Relaxed point defects in Sc6TeO12 (R-3)

Each is one defect in a periodic cell, named by the atoms that it adds and removes. Nearby atoms may have rearranged, and its site needn't be the most stable one. Unless it was free, the lattice is the bulk crystal's, which may come from another functional.

One interstitial O atom (O73Sc36Te6, charge -3, atomic moments summing to 0.9 μB), loosely relaxed in r2SCAN:
115
Lattice="0 -10.6845 -2.9118 -9.2531 -5.3423 2.9118 -9.2531 0 -8.7354" pbc="T T T"
O -10.859 -10.383 -10.647
O -12.728 -11.795 -9.313
O -8.422 -7.086 -9.274
Sc -14.683 -11.364 -8.987
Sc -10.52 -7.058 -8.984
Sc -10.064 -3.338 -8.956
Te -13.871 -8.013 -8.733
Sc -11.382 -10.377 -8.521
Sc -7.866 -8.968 -8.51
O -10.414 -12.203 -8.198
O -16.551 -10.894 -8.168
O -7.345 -10.91 -8.205
O -9.989 -8.925 -8.204
O -11.98 -2.879 -8.216
O -17.467 -14.756 -7.722
O -13.248 -9.518 -7.724
O -15.476 -7.811 -7.707
O -6.181 -7.711 -7.716
O -12.885 -6.724 -7.725
O -8.729 -1.497 -7.721
O -12.253 -13.604 -6.903
O -14.413 -11.829 -6.858
O -10.24 -6.595 -6.87
O -9.839 -3.82 -6.892
O -14.893 -14.61 -6.816
O -7.617 -5.586 -6.8
O -6.771 -2.545 -6.48
O -8.478 -12.386 -6.365
O -11.087 -10.44 -6.379
O -8.098 -9.076 -6.39
O -13.13 -4.39 -6.385
O -17.347 -9.184 -6.326
Sc -11.72 -2.955 -6.076
Sc -10.558 -12.393 -6.045
Sc -16.279 -10.97 -5.993
Sc -7.086 -10.909 -6.029
Sc -10.064 -8.639 -6.01
Sc -15.19 -4.416 -6.02
Sc -5.695 -4.252 -5.991
Te -13.832 -13.363 -5.839
Te -9.237 -5.31 -5.832
Sc -3.824 -10.067 -5.623
Sc -12.98 -10.038 -5.606
Sc -16.053 -7.743 -5.596
Sc -6.763 -7.638 -5.595
Sc -12.545 -6.242 -5.622
Sc -8.472 -1.991 -5.579
O -14.924 -9.54 -5.266
O -11.983 -8.17 -5.286
O -14.66 -6.299 -5.276
O -5.329 -6.227 -5.281
O -5.75 -9.426 -5.24
O -12.766 -12.111 -4.861
O -10.86 -5.043 -4.872
O -13.164 -14.759 -4.756
O -8.696 -6.839 -4.792
O -8.391 -4.015 -4.747
O -10.203 -11.962 -3.945
O -7.63 -10.848 -3.939
O -9.839 -9.166 -3.883
O -5.948 -4.09 -3.807
O -5.206 -0.804 -3.795
O -12.865 -9.936 -3.569
O -12.697 -6.192 -3.587
O -3.851 -9.755 -3.459
O -6.566 -7.774 -3.448
O -3.494 -6.503 -3.433
Sc -10.071 -14.047 -3.164
Sc -5.933 -9.691 -3.153
Sc -2.452 -8.293 -3.145
Sc -11.938 -8.154 -3.095
Sc -14.693 -6.249 -3.077
Sc -5.475 -5.999 -3.111
Te -4.622 -2.672 -3.056
Te -9.231 -10.685 -2.892
Sc -6.737 -13.092 -2.719
Sc -12.497 -11.698 -2.675
Sc -3.295 -11.627 -2.742
Sc -8.481 -7.363 -2.672
Sc -11.36 -4.988 -2.702
Sc -2.17 -5.008 -2.694
Sc -7.852 -3.612 -2.702
O -5.382 -11.598 -2.388
O -13.862 -7.999 -2.427
O -10.429 -6.855 -2.377
O -9.996 -3.548 -2.363
O -11.927 -13.596 -2.347
O -1.085 -6.917 -2.348
O -7.432 -5.595 -2.313
O -8.548 -12.186 -1.895
O -4.073 -4.275 -1.897
O -6.269 -2.361 -1.887
O -3.503 -1.391 -1.917
O -10.775 -10.649 -1.804
O -8.238 -9.415 -1.845
O -9.798 -14.506 -1.044
O -5.601 -9.289 -1.039
O -3.008 -8.241 -1.021
O -5.254 -6.53 -1.023
O -1.013 -1.253 -1.026
O -11.97 -8.481 -0.898
O -11.121 -5.135 -0.555
O -6.477 -13.159 -0.532
O -8.496 -7.12 -0.519
O -1.893 -5.14 -0.538
O -8.106 -3.808 -0.538
Sc -10.586 -7.085 -0.202
Sc -7.129 -5.637 -0.233
Te -9.251 -16.014 -0.009
Sc -8.378 -12.667 0.227
Sc -3.804 -4.668 0.176
Sc -7.925 -8.983 0.254
O -5.764 -4.241 0.55
O -9.944 -8.967 0.621
O -7.642 -5.611 1.894

One interstitial Sc atom (O72Sc37Te6, charge +3), loosely relaxed in r2SCAN:
115
Lattice="0 -10.6845 -2.9118 -9.2531 -5.3423 2.9118 -9.2531 0 -8.7354" pbc="T T T"
Te -9.253 -10.683 -11.594
O -10.844 -10.426 -10.574
O -12.744 -11.816 -9.271
O -8.48 -7.095 -9.297
Sc -14.715 -11.367 -8.979
Sc -10.559 -7.066 -8.969
Sc -10.075 -3.359 -8.928
Sc -11.403 -10.411 -8.478
Sc -7.947 -8.961 -8.504
O -10.386 -12.242 -8.164
O -16.617 -10.88 -8.211
O -7.358 -10.886 -8.193
O -10.025 -8.931 -8.175
O -11.97 -2.881 -8.179
O -15.51 -7.727 -7.769
O -17.456 -14.773 -7.687
O -13.294 -9.514 -7.688
O -6.248 -7.759 -7.716
O -12.906 -6.74 -7.731
O -8.675 -1.524 -7.691
O -14.467 -11.853 -6.871
O -10.297 -6.595 -6.876
O -7.66 -5.599 -6.896
O -9.827 -3.815 -6.869
O -14.856 -14.629 -6.826
O -12.253 -13.64 -6.794
O -8.444 -12.431 -6.381
O -17.374 -9.127 -6.396
O -8.117 -9.142 -6.361
O -13.115 -4.409 -6.358
O -6.537 -2.462 -6.381
O -11.141 -10.486 -6.349
Sc -10.522 -12.402 -6.064
Sc -16.355 -10.957 -6.081
Sc -7.091 -10.921 -6.06
Sc -10.082 -8.665 -6.075
Sc -5.984 -4.392 -6.086
Sc -11.719 -2.962 -6.054
Sc -15.186 -4.376 -5.989
Te -9.253 -5.342 -5.876
Te -13.897 -13.323 -5.803
Sc -12.58 -6.305 -5.661
Sc -13.044 -9.999 -5.581
Sc -3.743 -9.966 -5.589
Sc -16.041 -7.723 -5.595
Sc -6.755 -7.739 -5.644
Sc -8.432 -1.983 -5.632
O -15.014 -9.552 -5.287
O -5.711 -9.555 -5.295
O -11.962 -8.212 -5.269
O -14.65 -6.273 -5.291
O -5.43 -6.238 -5.262
O -8.684 -6.886 -4.874
O -10.876 -5.052 -4.876
O -8.193 -4.083 -4.868
O -13.277 -14.821 -4.753
O -12.9 -12.059 -4.774
O -10.235 -11.928 -3.983
O -7.649 -10.885 -3.932
O -9.808 -9.111 -3.889
O -5.717 -3.929 -3.889
O -5.23 -1.182 -3.944
O -3.821 -9.788 -3.472
O -6.546 -7.851 -3.482
O -12.766 -6.43 -3.483
O -13.122 -9.721 -3.44
O -3.539 -6.471 -3.44
Sc -5.886 -9.776 -3.158
Sc -11.761 -8.23 -3.163
Sc -14.749 -6.036 -3.15
Sc -2.497 -8.287 -3.088
Sc -5.506 -6.059 -3.144
Sc -10.034 -13.765 -2.911
Te -9.253 -10.683 -2.913
Sc -8.471 -7.603 -2.91
Sc -11.607 -4.871 -2.923
Sc -7.689 -3.529 -2.904
Te -4.626 -2.669 -2.913
Sc -6.747 -13.133 -2.665
Sc -12.619 -11.591 -2.666
Sc -2.159 -5.103 -2.676
Sc -3.268 -11.635 -2.648
O -7.488 -5.587 -2.451
O -9.93 -3.688 -2.453
O -5.383 -11.646 -2.385
O -1.134 -6.882 -2.374
O -10.35 -6.751 -2.448
O -11.96 -13.515 -2.34
O -8.699 -12.255 -1.934
O -10.856 -10.482 -1.892
O -4.021 -4.157 -1.883
O -3.533 -1.411 -1.936
O -8.271 -9.439 -1.842
O -6.201 -2.413 -1.849
Sc -9.256 -5.34 -1.458
O -5.605 -9.309 -1.052
O -12.301 -8.264 -1.063
O -5.225 -6.545 -1.07
O -3.004 -8.268 -1.017
O -1.06 -1.259 -0.951
O -9.821 -14.479 -0.949
O -6.544 -13.153 -0.558
O -8.578 -6.997 -0.467
O -11.011 -5.094 -0.451
O -1.897 -5.141 -0.542
O -8.158 -3.924 -0.473
Te -4.611 -8.044 -0.022
Sc -10.809 -7.15 -0.004
Sc -6.9 -5.81 0
Sc -8.423 -12.702 0.249
Sc -7.988 -8.967 0.238
Sc -3.76 -4.649 0.235
O -10.063 -8.936 0.558
O -5.744 -4.251 0.567
O -7.635 -5.63 1.956

One interstitial Te atom (O72Sc36Te7, charge +6), loosely relaxed in r2SCAN:
115
Lattice="0 -10.6845 -2.9118 -9.2531 -5.3423 2.9118 -9.2531 0 -8.7354" pbc="T T T"
Te -9.236 -10.679 -11.56
O -10.845 -10.378 -10.581
O -12.731 -11.806 -9.287
O -8.478 -7.105 -9.299
Sc -14.687 -11.365 -8.956
Sc -10.55 -7.061 -8.98
Sc -10.053 -3.374 -8.908
Sc -11.408 -10.39 -8.49
Sc -7.96 -8.965 -8.493
O -10.394 -12.221 -8.162
O -16.606 -10.9 -8.205
O -7.363 -10.892 -8.186
O -10.029 -8.92 -8.172
O -11.96 -2.874 -8.188
O -15.538 -7.745 -7.778
O -12.967 -6.722 -7.752
O -17.421 -14.784 -7.666
O -13.322 -9.525 -7.704
O -6.236 -7.757 -7.724
O -8.692 -1.539 -7.691
O -14.436 -11.843 -6.855
O -10.335 -6.584 -6.897
O -7.658 -5.648 -6.889
O -9.811 -3.8 -6.87
O -14.793 -14.646 -6.809
O -12.22 -13.622 -6.784
O -8.475 -12.444 -6.369
O -11.15 -10.467 -6.353
O -17.365 -9.148 -6.397
O -8.126 -9.132 -6.354
O -13.111 -4.402 -6.362
O -6.546 -2.468 -6.372
Sc -10.566 -12.321 -6.071
Sc -16.349 -10.98 -6.067
Sc -7.121 -10.903 -6.062
Sc -10.093 -8.641 -6.086
Sc -5.998 -4.4 -6.093
Sc -11.721 -2.947 -6.064
Te -9.268 -5.348 -5.914
Sc -15.161 -4.358 -5.946
Te -13.881 -13.316 -5.789
Sc -6.76 -7.703 -5.689
Sc -12.602 -6.325 -5.705
Sc -8.455 -1.969 -5.654
Sc -13.069 -10.004 -5.602
Sc -3.822 -9.959 -5.584
Sc -16.038 -7.738 -5.584
O -15.026 -9.563 -5.273
O -5.723 -9.533 -5.304
O -11.983 -8.22 -5.275
O -14.65 -6.281 -5.288
O -5.412 -6.241 -5.264
O -8.728 -6.907 -4.918
O -10.882 -5.04 -4.916
O -8.179 -4.102 -4.912
O -12.855 -12.06 -4.78
O -13.218 -14.805 -4.737
O -10.207 -11.96 -3.981
O -7.65 -10.851 -3.927
O -9.846 -9.109 -3.88
O -5.711 -3.952 -3.888
O -5.247 -1.181 -3.924
O -3.838 -9.784 -3.474
O -6.555 -7.814 -3.491
O -12.75 -6.453 -3.473
O -13.128 -9.736 -3.438
O -3.53 -6.49 -3.433
Sc -11.819 -8.293 -3.181
Sc -5.431 -6.064 -3.155
Sc -5.885 -9.755 -3.148
Sc -14.761 -6.059 -3.144
Sc -11.675 -4.857 -3.053
Sc -2.492 -8.319 -3.049
Sc -8.467 -7.667 -3.043
Sc -7.641 -3.487 -3.035
Te -9.254 -10.686 -2.909
Te -4.628 -2.669 -2.913
Sc -10.037 -13.694 -2.777
Sc -12.617 -11.611 -2.677
Sc -2.132 -5.122 -2.676
Sc -6.686 -13.072 -2.642
Sc -3.252 -11.626 -2.643
O -10.267 -6.589 -2.467
O -7.676 -5.589 -2.488
O -9.837 -3.848 -2.472
O -5.376 -11.63 -2.387
O -1.126 -6.892 -2.382
O -11.951 -13.552 -2.335
O -8.657 -12.258 -1.939
O -10.857 -10.513 -1.895
O -4.005 -4.157 -1.903
O -3.543 -1.387 -1.938
O -8.3 -9.407 -1.844
O -6.215 -2.455 -1.844
Te -9.25 -5.343 -1.453
O -12.292 -8.223 -1.068
O -5.287 -6.562 -1.089
O -5.65 -9.309 -1.045
O -3.015 -8.27 -1.014
O -9.779 -14.46 -0.905
O -1.077 -1.24 -0.909
O -1.893 -5.133 -0.552
O -6.521 -13.147 -0.549
O -8.671 -6.838 -0.44
O -10.828 -5.092 -0.422
O -8.241 -4.086 -0.448
Te -4.623 -8.053 -0.038
Sc -10.863 -7.194 0.125
Sc -6.835 -5.826 0.134
Sc -7.939 -9.048 0.249
Sc -3.748 -4.623 0.228
Sc -8.411 -12.725 0.264
O -10.031 -8.923 0.545
O -5.758 -4.231 0.558
O -7.625 -5.642 1.998

One interstitial Te atom (O72Sc36Te7, charge +4), loosely relaxed in r2SCAN:
115
Lattice="0 -10.6845 -2.9118 -9.2531 -5.3423 2.9118 -9.2531 0 -8.7354" pbc="T T T"
O -10.837 -10.421 -10.619
O -12.74 -11.795 -9.303
O -8.475 -7.099 -9.304
Sc -14.705 -11.355 -8.979
Sc -10.545 -7.065 -8.966
Sc -10.06 -3.358 -8.924
Te -13.831 -8.061 -8.747
Sc -11.402 -10.382 -8.513
Sc -7.945 -8.968 -8.514
O -10.402 -12.227 -8.161
O -16.622 -10.877 -8.218
O -7.378 -10.903 -8.174
O -10.008 -8.927 -8.179
O -11.968 -2.887 -8.191
O -15.512 -7.711 -7.806
O -17.451 -14.779 -7.71
O -13.32 -9.549 -7.693
O -6.279 -7.712 -7.714
O -12.868 -6.776 -7.7
O -8.672 -1.523 -7.707
O -12.336 -13.617 -6.855
O -14.507 -11.836 -6.882
O -10.287 -6.592 -6.854
O -7.658 -5.591 -6.86
O -14.908 -14.621 -6.807
O -9.823 -3.801 -6.842
O -11.161 -10.438 -6.373
O -17.36 -9.126 -6.395
O -8.117 -9.126 -6.352
O -13.112 -4.419 -6.363
O -6.555 -2.474 -6.368
O -8.457 -12.476 -6.338
Sc -10.565 -12.332 -6.056
Sc -16.367 -10.958 -6.065
Sc -7.124 -10.923 -6.055
Sc -10.09 -8.666 -6.082
Sc -5.956 -4.399 -6.094
Sc -11.746 -2.93 -6.079
Sc -15.196 -4.373 -5.991
Te -9.259 -5.336 -5.859
Te -13.947 -13.294 -5.812
Te -18.49 -5.345 -5.815
Sc -13.052 -9.988 -5.588
Sc -3.807 -9.991 -5.601
Sc -16.038 -7.717 -5.594
Sc -6.758 -7.714 -5.64
Sc -12.586 -6.313 -5.644
Sc -8.462 -1.99 -5.63
O -5.724 -9.553 -5.295
O -15.019 -9.547 -5.285
O -14.651 -6.268 -5.272
O -5.402 -6.249 -5.259
O -11.965 -8.208 -5.247
O -10.298 -14.13 -5.103
O -13.332 -14.799 -4.754
O -12.9 -12.053 -4.812
O -8.679 -6.846 -4.818
O -10.86 -5.062 -4.828
O -8.235 -4.092 -4.811
O -10.323 -11.837 -3.95
O -7.652 -10.907 -3.923
O -9.776 -9.12 -3.911
O -5.7 -3.908 -3.917
O -5.218 -1.171 -3.919
O -3.832 -9.799 -3.486
O -6.55 -7.844 -3.47
O -3.474 -6.501 -3.462
O -13.126 -9.756 -3.449
O -12.755 -6.413 -3.44
Sc -5.886 -9.771 -3.153
Sc -11.793 -8.269 -3.148
Sc -2.466 -8.331 -3.087
Sc -14.766 -6.05 -3.134
Sc -5.417 -6.08 -3.142
Sc -10.097 -13.713 -2.96
Sc -8.486 -7.698 -2.953
Sc -11.725 -4.733 -2.997
Te -9.255 -10.679 -2.9
Sc -7.562 -3.539 -2.944
Te -4.61 -2.676 -2.902
Sc -6.735 -13.084 -2.66
Sc -12.584 -11.609 -2.685
Sc -3.248 -11.638 -2.673
Sc -2.141 -5.115 -2.676
O -11.993 -13.573 -2.369
O -5.386 -11.646 -2.394
O -1.127 -6.902 -2.367
O -10.389 -7.093 -2.212
O -7.151 -5.503 -2.23
O -8.705 -12.278 -1.962
O -3.503 -1.404 -1.961
O -10.838 -10.45 -1.868
O -4.028 -4.175 -1.877
O -8.235 -9.45 -1.838
O -6.184 -2.411 -1.84
Te -9.288 -5.334 -1.667
O -5.608 -9.297 -1.054
O -9.814 -14.485 -0.987
O -12.327 -8.346 -1.043
O -2.969 -8.33 -0.997
O -5.086 -6.536 -1.042
O -1.047 -1.28 -0.971
O -6.541 -13.142 -0.567
O -8.282 -4.009 -0.567
O -8.616 -6.811 -0.521
O -10.849 -5.162 -0.486
O -1.885 -5.138 -0.543
Sc -6.821 -5.787 -0.062
Sc -10.812 -7.234 -0.038
Sc -8.426 -12.719 0.244
Sc -7.933 -9.001 0.249
Sc -3.755 -4.671 0.232
O -10 -8.951 0.545
O -5.756 -4.212 0.547
O -7.618 -5.627 1.921

One interstitial Te atom (O72Sc36Te7, charge +5, atomic moments summing to 0.9 μB), loosely relaxed in r2SCAN:
115
Lattice="0 -10.6845 -2.9118 -9.2531 -5.3423 2.9118 -9.2531 0 -8.7354" pbc="T T T"
Te -9.24 -10.682 -11.6
O -10.84 -10.396 -10.597
O -12.733 -11.803 -9.295
O -8.474 -7.102 -9.303
Sc -14.694 -11.362 -8.969
Sc -10.547 -7.062 -8.974
Sc -10.061 -3.369 -8.915
Sc -11.403 -10.389 -8.498
Sc -7.95 -8.963 -8.505
O -10.4 -12.227 -8.16
O -16.61 -10.888 -8.212
O -7.371 -10.893 -8.187
O -10.018 -8.924 -8.177
O -11.967 -2.883 -8.189
O -15.526 -7.733 -7.791
O -17.434 -14.783 -7.69
O -13.315 -9.535 -7.701
O -6.244 -7.738 -7.72
O -12.921 -6.746 -7.735
O -8.687 -1.531 -7.7
O -14.459 -11.844 -6.868
O -10.306 -6.592 -6.88
O -7.654 -5.615 -6.876
O -9.822 -3.804 -6.857
O -14.844 -14.638 -6.808
O -12.26 -13.634 -6.811
O -8.463 -12.439 -6.366
O -11.15 -10.457 -6.36
O -17.368 -9.14 -6.396
O -8.116 -9.124 -6.357
O -13.112 -4.411 -6.36
O -6.557 -2.473 -6.374
Sc -10.566 -12.336 -6.065
Sc -16.353 -10.971 -6.069
Sc -7.117 -10.905 -6.063
Sc -10.087 -8.655 -6.083
Sc -5.976 -4.397 -6.094
Sc -11.734 -2.943 -6.066
Sc -15.179 -4.367 -5.966
Te -9.262 -5.343 -5.89
Te -13.9 -13.314 -5.803
Sc -6.751 -7.71 -5.666
Sc -12.6 -6.322 -5.68
Sc -13.058 -9.999 -5.597
Sc -3.797 -9.971 -5.59
Sc -16.041 -7.732 -5.592
Sc -8.46 -1.977 -5.645
O -15.02 -9.557 -5.281
O -5.714 -9.543 -5.307
O -11.971 -8.215 -5.265
O -14.657 -6.278 -5.287
O -5.405 -6.24 -5.262
O -8.696 -6.875 -4.87
O -10.87 -5.065 -4.873
O -8.223 -4.093 -4.854
O -12.864 -12.063 -4.795
O -13.252 -14.807 -4.745
O -10.253 -11.9 -3.968
O -7.649 -10.866 -3.929
O -9.812 -9.101 -3.89
O -5.727 -3.933 -3.897
O -5.241 -1.18 -3.928
O -3.827 -9.793 -3.483
O -6.541 -7.838 -3.489
O -12.768 -6.438 -3.471
O -13.125 -9.741 -3.445
O -3.51 -6.492 -3.446
Sc -5.879 -9.769 -3.158
Sc -11.801 -8.275 -3.171
Sc -5.433 -6.064 -3.153
Sc -2.481 -8.319 -3.069
Sc -14.769 -6.058 -3.144
Sc -8.453 -7.657 -2.993
Sc -11.681 -4.839 -3.016
Sc -7.649 -3.495 -2.979
Sc -10.053 -13.699 -2.862
Te -9.251 -10.671 -2.908
Te -4.634 -2.675 -2.913
Sc -12.6 -11.604 -2.68
Sc -3.251 -11.634 -2.658
Sc -2.142 -5.119 -2.677
Sc -6.709 -13.089 -2.648
O -11.96 -13.549 -2.351
O -5.379 -11.642 -2.393
O -1.128 -6.892 -2.377
O -10.377 -6.811 -2.367
O -7.424 -5.593 -2.386
O -10.014 -3.616 -2.347
O -8.679 -12.257 -1.951
O -10.85 -10.475 -1.887
O -4.029 -4.171 -1.896
O -3.535 -1.403 -1.949
O -8.273 -9.413 -1.839
O -6.214 -2.439 -1.843
Te -9.264 -5.336 -1.515
O -5.624 -9.307 -1.055
O -12.316 -8.277 -1.061
O -5.205 -6.553 -1.071
O -2.994 -8.292 -1.01
O -9.793 -14.465 -0.943
O -1.073 -1.261 -0.937
O -6.531 -13.147 -0.558
O -1.894 -5.137 -0.55
O -8.233 -4.044 -0.46
O -8.652 -6.852 -0.441
O -10.856 -5.112 -0.408
Te -4.604 -8.059 -0.028
Sc -10.853 -7.208 0.052
Sc -6.834 -5.817 0.05
Sc -3.753 -4.644 0.231
Sc -8.418 -12.718 0.252
Sc -7.948 -9.022 0.251
O -10.031 -8.935 0.546
O -5.754 -4.234 0.557
O -7.623 -5.64 1.962

One interstitial Te atom (O72Sc36Te7, charge +3, atomic moments summing to 0.9 μB), loosely relaxed in r2SCAN:
115
Lattice="0 -10.6845 -2.9118 -9.2531 -5.3423 2.9118 -9.2531 0 -8.7354" pbc="T T T"
O -10.832 -10.428 -10.61
O -12.739 -11.799 -9.289
O -8.476 -7.099 -9.297
Sc -14.701 -11.361 -8.971
Sc -10.545 -7.074 -8.951
Sc -10.06 -3.358 -8.914
Te -13.837 -8.059 -8.745
Sc -11.398 -10.395 -8.493
Sc -7.946 -8.981 -8.514
O -10.394 -12.227 -8.151
O -7.363 -10.91 -8.178
O -10.003 -8.938 -8.179
O -11.968 -2.887 -8.191
O -15.522 -7.708 -7.813
O -17.456 -14.766 -7.718
O -13.32 -9.54 -7.683
O -6.295 -7.735 -7.711
O -12.897 -6.761 -7.704
O -8.639 -1.497 -7.708
O -14.534 -11.825 -6.873
O -10.345 -6.613 -6.868
O -7.62 -5.622 -6.876
O -9.796 -3.735 -6.857
O -14.901 -14.612 -6.819
O -12.357 -13.555 -6.835
O -11.166 -10.433 -6.359
O -8.111 -9.17 -6.371
O -17.358 -9.119 -6.396
O -13.159 -4.395 -6.402
O -6.522 -2.45 -6.395
O -8.464 -12.459 -6.317
Sc -10.557 -12.323 -6.053
Sc -7.117 -10.932 -6.057
Sc -10.07 -8.639 -6.066
Sc -5.994 -4.392 -6.075
Sc -11.726 -2.971 -6.058
Sc -16.371 -10.949 -6.049
Sc -15.201 -4.364 -6.003
Te -9.258 -5.333 -5.856
Te -13.964 -13.278 -5.804
Te -18.488 -5.342 -5.815
Sc -12.581 -6.289 -5.65
Sc -13.052 -9.971 -5.57
Sc -3.814 -9.999 -5.603
Sc -16.025 -7.711 -5.599
Sc -6.772 -7.726 -5.634
Sc -8.447 -2.002 -5.634
O -5.725 -9.568 -5.28
O -15.018 -9.535 -5.285
O -14.65 -6.25 -5.285
O -11.966 -8.197 -5.238
O -5.411 -6.254 -5.247
O -11.063 -4.927 -4.881
O -12.94 -12.034 -4.786
O -8.662 -7.056 -4.847
O -8.05 -3.988 -4.842
O -13.351 -14.786 -4.749
O -10.33 -11.865 -3.941
O -7.652 -10.932 -3.908
O -9.807 -9.172 -3.895
O -5.644 -3.912 -3.901
O -5.195 -1.165 -3.915
O -3.829 -9.806 -3.479
O -13.131 -9.752 -3.431
O -6.522 -7.857 -3.441
O -3.475 -6.506 -3.449
O -12.76 -6.425 -3.427
Sc -5.882 -9.782 -3.148
Sc -11.804 -8.265 -3.146
Sc -2.47 -8.332 -3.085
Sc -5.417 -6.089 -3.141
Sc -14.759 -6.043 -3.144
Sc -10.109 -13.739 -2.967
Sc -8.481 -7.742 -2.971
Sc -11.757 -4.713 -3.014
Sc -7.532 -3.519 -2.959
Te -9.264 -10.709 -2.889
Te -4.583 -2.669 -2.897
Sc -6.742 -13.073 -2.671
Sc -12.599 -11.609 -2.677
Sc -3.245 -11.643 -2.653
Sc -2.133 -5.12 -2.666
O -12.005 -13.58 -2.369
O -5.379 -11.651 -2.386
O -1.126 -6.91 -2.364
O -10.372 -7.102 -2.232
O -7.154 -5.492 -2.247
O -10.31 -3.452 -2.208
O -8.711 -12.307 -1.958
O -3.482 -1.397 -1.954
O -3.998 -4.16 -1.865
O -10.839 -10.491 -1.845
O -8.237 -9.481 -1.832
O -6.16 -2.394 -1.84
Te -9.288 -5.336 -1.71
O -9.835 -14.5 -0.993
O -5.608 -9.305 -1.046
O -12.299 -8.335 -1.036
O -2.974 -8.324 -0.994
O -5.1 -6.54 -1.048
O -1.033 -1.287 -0.968
O -6.545 -13.135 -0.572
O -8.293 -4.013 -0.587
O -8.618 -6.803 -0.537
O -10.843 -5.169 -0.506
O -1.88 -5.141 -0.536
Sc -6.833 -5.778 -0.075
Sc -10.789 -7.228 -0.04
Sc -7.93 -9.004 0.249
Sc -3.764 -4.661 0.226
Sc -8.423 -12.709 0.255
O -7.374 -10.878 0.517
O -9.992 -8.955 0.539
O -5.772 -4.199 0.516
O -7.623 -5.604 1.905

O in place of one Sc atom (O73Sc35Te6, charge +1, atomic moments summing to 1.7 μB), loosely relaxed in r2SCAN:
114
Lattice="0 -10.6845 -2.9118 -9.2531 -5.3423 2.9118 -9.2531 0 -8.7354" pbc="T T T"
O -10.894 -10.419 -10.695
O -12.766 -11.778 -9.305
O -8.487 -7.095 -9.267
Sc -14.736 -11.365 -8.978
Sc -10.101 -3.34 -8.952
Sc -10.551 -7.085 -8.86
Te -13.879 -8.025 -8.719
Sc -11.41 -10.308 -8.646
Sc -7.939 -8.996 -8.536
O -9.952 -9.011 -8.335
O -16.616 -10.898 -8.172
O -7.295 -10.911 -8.163
O -11.988 -2.863 -8.186
O -10.424 -12.113 -8.112
O -17.477 -14.757 -7.745
O -13.262 -9.524 -7.66
O -15.481 -7.783 -7.703
O -6.228 -7.802 -7.694
O -12.854 -6.761 -7.702
O -8.677 -1.462 -7.692
O -14.907 -14.615 -6.875
O -12.297 -13.545 -6.859
O -14.467 -11.799 -6.789
O -10.406 -6.395 -6.832
O -7.67 -5.596 -6.846
O -9.803 -3.706 -6.784
O -8.504 -12.454 -6.362
O -8.08 -9.163 -6.38
O -17.395 -9.114 -6.361
O -13.072 -4.408 -6.362
O -6.539 -2.436 -6.389
O -11.15 -10.315 -6.27
Sc -15.195 -4.397 -6.067
Sc -10.536 -12.46 -6.005
Sc -7.059 -11.078 -6.032
Sc -16.434 -10.948 -6.05
O -10.782 -9.018 -5.989
Sc -6.003 -4.358 -6.017
Sc -11.724 -2.886 -6.043
Te -13.897 -13.385 -5.825
Te -9.263 -5.299 -5.802
Sc -12.445 -6.211 -5.669
Sc -13.301 -10.202 -5.615
Sc -3.82 -10.001 -5.617
Sc -16.057 -7.671 -5.608
Sc -6.839 -7.63 -5.582
Sc -8.451 -1.983 -5.604
O -11.877 -8.413 -5.416
O -15.082 -9.537 -5.257
O -5.822 -9.54 -5.339
O -14.608 -6.263 -5.305
O -5.405 -6.234 -5.28
O -13.291 -14.928 -4.855
O -12.863 -12.119 -4.794
O -8.185 -4.033 -4.813
O -8.597 -6.719 -4.728
O -10.844 -5.005 -4.746
O -10.285 -11.904 -3.957
O -5.17 -1.181 -3.958
O -7.653 -10.958 -3.935
O -5.621 -3.94 -3.93
O -9.78 -9.084 -3.77
O -12.681 -6.596 -3.569
O -3.902 -9.752 -3.496
O -13.109 -9.748 -3.528
O -6.527 -7.802 -3.467
O -3.499 -6.48 -3.453
Sc -14.672 -6.036 -3.173
Sc -10.089 -14.016 -3.13
Sc -5.987 -9.732 -3.144
Sc -2.487 -8.305 -3.135
Sc -5.457 -6.022 -3.127
Sc -11.661 -8.37 -3.019
Te -9.24 -10.675 -2.893
Te -4.611 -2.679 -2.904
Sc -6.792 -13.079 -2.687
Sc -12.568 -11.626 -2.667
Sc -3.35 -11.631 -2.71
Sc -8.436 -7.379 -2.703
Sc -11.394 -5.111 -2.679
Sc -2.136 -5.094 -2.651
Sc -7.92 -3.648 -2.688
O -11.988 -13.552 -2.378
O -5.422 -11.605 -2.376
O -10.043 -3.59 -2.366
O -10.384 -6.876 -2.319
O -1.147 -6.917 -2.336
O -7.332 -5.55 -2.35
O -8.7 -12.221 -1.896
O -10.87 -10.448 -1.871
O -8.152 -9.472 -1.853
O -4.041 -4.184 -1.874
O -6.243 -2.39 -1.919
O -3.611 -1.402 -1.891
O -9.841 -14.511 -1.047
O -5.613 -9.302 -1.01
O -12.254 -8.282 -1.003
O -3.009 -8.315 -0.981
O -5.197 -6.518 -1.019
O -0.997 -1.272 -1.033
O -6.538 -13.148 -0.556
O -8.473 -7.106 -0.551
O -8.127 -3.801 -0.558
O -11.169 -5.125 -0.537
O -1.898 -5.136 -0.539
Sc -10.552 -7.052 -0.198
Sc -7.1 -5.634 -0.24
Sc -8.444 -12.685 0.234
Sc -7.945 -8.965 0.237
Sc -3.784 -4.664 0.224
O -10.031 -8.94 0.549
O -5.753 -4.217 0.547
O -7.639 -5.616 1.886
Te -9.254 -5.332 2.887
